Relaxed crystal structures

TiAl2 (I41/amd), no spin, relaxed in r2SCAN:
{"group": "I4_1/amd", "origin": 1, "cell": {"a": 3.949, "c": 24.162}, "sites": [["Ti", "8e", 0, 0, 0.078], ["Al", "8e", 0, 0, 0.25], ["Al", "8e", 0, 0, 0.4137]]}

Ni2Si (I4/mmm), relaxed in r2SCAN:
{"group": "I4/mmm", "cell": {"a": 2.759, "c": 8.36}, "sites": [["Ni", "4e", 0, 0, 0.3477], ["Si", "2a", 0, 0, 0]]}

Pd2Sn (I4/mmm), no spin, relaxed in r2SCAN:
{"group": "I4/mmm", "cell": {"a": 3.425, "c": 8.605}, "sites": [["Sn", "2a", 0, 0, 0], ["Pd", "4e", 0, 0, 0.3373]]}
